Relaxed structures from a DFT study of CH3NH adsorbed on Ir(111)

They can include metastable forms and reference structures, such as a clean host or a free molecule. Learned potentials proposed many of the starting structures, and made any amorphous part.

A slab (CH4Ir96N), relaxed in rev-vdW-DF2 with the first 64 atoms held:
102
Lattice="10.9144 0 0 -5.4572 9.4522 0 0 0 27.5" pbc="T T F"
Ir 1.364 0.788 6
Ir 4.093 0.788 6
Ir 6.822 0.788 6
Ir 9.55 0.788 6
Ir 0 3.151 6
Ir 2.729 3.151 6
Ir 5.457 3.151 6
Ir 8.186 3.151 6
Ir -1.364 5.514 6
Ir 1.364 5.514 6
Ir 4.093 5.514 6
Ir 6.822 5.514 6
Ir -2.729 7.877 6
Ir 0 7.877 6
Ir 2.729 7.877 6
Ir 5.457 7.877 6
Ir 0 0 8.228
Ir 2.729 0 8.228
Ir 5.457 0 8.228
Ir 8.186 0 8.228
Ir -1.364 2.363 8.228
Ir 1.364 2.363 8.228
Ir 4.093 2.363 8.228
Ir 6.822 2.363 8.228
Ir -2.729 4.726 8.228
Ir 0 4.726 8.228
Ir 2.729 4.726 8.228
Ir 5.457 4.726 8.228
Ir -4.093 7.089 8.228
Ir -1.364 7.089 8.228
Ir 1.364 7.089 8.228
Ir 4.093 7.089 8.228
Ir 0 1.575 10.456
Ir 2.729 1.575 10.456
Ir 5.457 1.575 10.456
Ir 8.186 1.575 10.456
Ir -1.364 3.938 10.456
Ir 1.364 3.938 10.456
Ir 4.093 3.938 10.456
Ir 6.822 3.938 10.456
Ir -2.729 6.301 10.456
Ir 0 6.301 10.456
Ir 2.729 6.301 10.456
Ir 5.457 6.301 10.456
Ir -4.093 8.665 10.456
Ir -1.364 8.665 10.456
Ir 1.364 8.665 10.456
Ir 4.093 8.665 10.456
Ir 1.364 0.788 12.684
Ir 4.093 0.788 12.684
Ir 6.822 0.788 12.684
Ir 9.55 0.788 12.684
Ir 0 3.151 12.684
Ir 2.729 3.151 12.684
Ir 5.457 3.151 12.684
Ir 8.186 3.151 12.684
Ir -1.364 5.514 12.684
Ir 1.364 5.514 12.684
Ir 4.093 5.514 12.684
Ir 6.822 5.514 12.684
Ir -2.729 7.877 12.684
Ir 0 7.877 12.684
Ir 2.729 7.877 12.684
Ir 5.457 7.877 12.684
Ir 5.462 0.001 14.897
Ir 8.192 -0.001 14.899
Ir -1.355 2.369 14.911
Ir 1.367 2.371 14.906
Ir 4.093 2.36 14.903
Ir 6.831 2.361 14.902
Ir -2.704 4.712 14.935
Ir 0.003 4.721 14.9
Ir 2.711 4.706 14.933
Ir 5.46 4.715 14.913
Ir -1.364 7.087 14.892
Ir 1.372 7.083 14.895
Ir 4.095 7.073 14.894
Ir 6.824 7.073 14.897
Ir -5.453 9.444 14.881
Ir -2.727 9.451 14.901
Ir 0.014 1.491 17.041
Ir 2.744 1.559 17.089
Ir 5.469 1.572 17.087
Ir 8.193 1.56 17.085
Ir 4.099 3.925 17.089
Ir 6.841 3.922 17.089
Ir -2.725 6.305 17.082
Ir 2.746 6.3 17.079
Ir 5.466 6.292 17.083
Ir 0.005 6.369 17.052
Ir -4.081 8.642 17.078
Ir 4.105 8.644 17.08
Ir -1.36 8.672 17.079
Ir 1.387 8.669 17.083
Ir -1.335 3.945 17.197
Ir 1.36 3.947 17.194
N 0.016 3.882 18.813
H 0.019 2.949 19.242
H 0.009 5.906 19.463
C 0.012 4.888 19.888
H -0.892 4.767 20.506
H 0.914 4.771 20.509

A slab (CH4Ir96N), relaxed in rev-vdW-DF2 with the first 64 atoms held:
102
Lattice="10.9144 0 0 -5.4572 9.4522 0 0 0 27.5" pbc="T T F"
Ir 1.364 0.788 6
Ir 4.093 0.788 6
Ir 6.822 0.788 6
Ir 9.55 0.788 6
Ir 0 3.151 6
Ir 2.729 3.151 6
Ir 5.457 3.151 6
Ir 8.186 3.151 6
Ir -1.364 5.514 6
Ir 1.364 5.514 6
Ir 4.093 5.514 6
Ir 6.822 5.514 6
Ir -2.729 7.877 6
Ir 0 7.877 6
Ir 2.729 7.877 6
Ir 5.457 7.877 6
Ir 0 0 8.228
Ir 2.729 0 8.228
Ir 5.457 0 8.228
Ir 8.186 0 8.228
Ir -1.364 2.363 8.228
Ir 1.364 2.363 8.228
Ir 4.093 2.363 8.228
Ir 6.822 2.363 8.228
Ir -2.729 4.726 8.228
Ir 0 4.726 8.228
Ir 2.729 4.726 8.228
Ir 5.457 4.726 8.228
Ir -4.093 7.089 8.228
Ir -1.364 7.089 8.228
Ir 1.364 7.089 8.228
Ir 4.093 7.089 8.228
Ir 0 1.575 10.456
Ir 2.729 1.575 10.456
Ir 5.457 1.575 10.456
Ir 8.186 1.575 10.456
Ir -1.364 3.938 10.456
Ir 1.364 3.938 10.456
Ir 4.093 3.938 10.456
Ir 6.822 3.938 10.456
Ir -2.729 6.301 10.456
Ir 0 6.301 10.456
Ir 2.729 6.301 10.456
Ir 5.457 6.301 10.456
Ir -4.093 8.665 10.456
Ir -1.364 8.665 10.456
Ir 1.364 8.665 10.456
Ir 4.093 8.665 10.456
Ir 1.364 0.788 12.684
Ir 4.093 0.788 12.684
Ir 6.822 0.788 12.684
Ir 9.55 0.788 12.684
Ir 0 3.151 12.684
Ir 2.729 3.151 12.684
Ir 5.457 3.151 12.684
Ir 8.186 3.151 12.684
Ir -1.364 5.514 12.684
Ir 1.364 5.514 12.684
Ir 4.093 5.514 12.684
Ir 6.822 5.514 12.684
Ir -2.729 7.877 12.684
Ir 0 7.877 12.684
Ir 2.729 7.877 12.684
Ir 5.457 7.877 12.684
Ir 8.177 0.004 14.895
Ir 10.912 0.002 14.883
Ir 1.367 2.359 14.901
Ir 4.095 2.355 14.904
Ir 6.817 2.365 14.906
Ir 9.543 2.369 14.895
Ir 0.001 4.721 14.893
Ir 2.736 4.722 14.896
Ir 5.465 4.729 14.904
Ir -2.724 4.75 14.939
Ir -4.078 7.085 14.906
Ir -1.362 7.088 14.899
Ir 1.369 7.091 14.894
Ir 4.098 7.089 14.901
Ir -2.718 9.441 14.906
Ir -0.019 9.437 14.939
Ir -4.153 8.699 17.041
Ir -0.002 1.577 17.079
Ir 2.735 1.576 17.088
Ir 5.458 1.568 17.091
Ir 8.19 1.573 17.08
Ir -1.347 3.92 17.082
Ir 1.383 3.917 17.081
Ir 4.111 3.928 17.084
Ir 6.829 3.942 17.091
Ir 0.08 6.255 17.053
Ir 2.757 6.296 17.081
Ir 5.46 6.296 17.088
Ir 1.388 8.659 17.082
Ir 4.091 8.665 17.079
Ir -2.694 6.305 17.188
Ir -1.35 8.633 17.188
N -2.074 7.498 18.811
H -2.88 7.964 19.242
H -0.315 6.49 19.453
C -1.198 6.995 19.882
H -1.747 6.269 20.501
H -0.85 7.836 20.503

A slab (CH4Ir96N), relaxed in rev-vdW-DF2 with the first 64 atoms held:
102
Lattice="10.9144 0 0 -5.4572 9.4522 0 0 0 27.5" pbc="T T F"
Ir 1.364 0.788 6
Ir 4.093 0.788 6
Ir 6.822 0.788 6
Ir 9.55 0.788 6
Ir 0 3.151 6
Ir 2.729 3.151 6
Ir 5.457 3.151 6
Ir 8.186 3.151 6
Ir -1.364 5.514 6
Ir 1.364 5.514 6
Ir 4.093 5.514 6
Ir 6.822 5.514 6
Ir -2.729 7.877 6
Ir 0 7.877 6
Ir 2.729 7.877 6
Ir 5.457 7.877 6
Ir 0 0 8.228
Ir 2.729 0 8.228
Ir 5.457 0 8.228
Ir 8.186 0 8.228
Ir -1.364 2.363 8.228
Ir 1.364 2.363 8.228
Ir 4.093 2.363 8.228
Ir 6.822 2.363 8.228
Ir -2.729 4.726 8.228
Ir 0 4.726 8.228
Ir 2.729 4.726 8.228
Ir 5.457 4.726 8.228
Ir -4.093 7.089 8.228
Ir -1.364 7.089 8.228
Ir 1.364 7.089 8.228
Ir 4.093 7.089 8.228
Ir 0 1.575 10.456
Ir 2.729 1.575 10.456
Ir 5.457 1.575 10.456
Ir 8.186 1.575 10.456
Ir -1.364 3.938 10.456
Ir 1.364 3.938 10.456
Ir 4.093 3.938 10.456
Ir 6.822 3.938 10.456
Ir -2.729 6.301 10.456
Ir 0 6.301 10.456
Ir 2.729 6.301 10.456
Ir 5.457 6.301 10.456
Ir -4.093 8.665 10.456
Ir -1.364 8.665 10.456
Ir 1.364 8.665 10.456
Ir 4.093 8.665 10.456
Ir 1.364 0.788 12.684
Ir 4.093 0.788 12.684
Ir 6.822 0.788 12.684
Ir 9.55 0.788 12.684
Ir 0 3.151 12.684
Ir 2.729 3.151 12.684
Ir 5.457 3.151 12.684
Ir 8.186 3.151 12.684
Ir -1.364 5.514 12.684
Ir 1.364 5.514 12.684
Ir 4.093 5.514 12.684
Ir 6.822 5.514 12.684
Ir -2.729 7.877 12.684
Ir 0 7.877 12.684
Ir 2.729 7.877 12.684
Ir 5.457 7.877 12.684
Ir 0.001 0.004 14.897
Ir 8.194 0.003 14.896
Ir -1.355 2.389 14.937
Ir 1.366 2.365 14.899
Ir 4.097 2.36 14.898
Ir 6.83 2.362 14.898
Ir -2.693 4.709 14.948
Ir 0.001 4.719 14.917
Ir 2.732 4.725 14.899
Ir 5.468 4.726 14.897
Ir -4.085 7.08 14.899
Ir -1.357 7.082 14.897
Ir 1.369 7.084 14.895
Ir 4.098 7.088 14.896
Ir 0.004 9.449 14.898
Ir -2.725 9.451 14.899
Ir 0.029 1.542 17.078
Ir 8.177 1.543 17.074
Ir 2.741 1.568 17.084
Ir 5.466 1.565 17.082
Ir 1.403 3.931 17.078
Ir 4.103 3.931 17.082
Ir 6.791 3.926 17.077
Ir -2.729 6.328 17.081
Ir 0.021 6.319 17.073
Ir 2.741 6.295 17.081
Ir 5.461 6.301 17.08
Ir -4.079 8.66 17.083
Ir -1.353 8.66 17.083
Ir 1.377 8.655 17.086
Ir 4.105 8.655 17.08
Ir -1.387 3.924 17.253
N -1.318 3.979 19.173
H -0.635 4.607 19.601
H 8.569 2.27 19.836
C 8.707 3.331 20.108
H 7.703 3.798 20.086
H -1.803 3.399 21.13
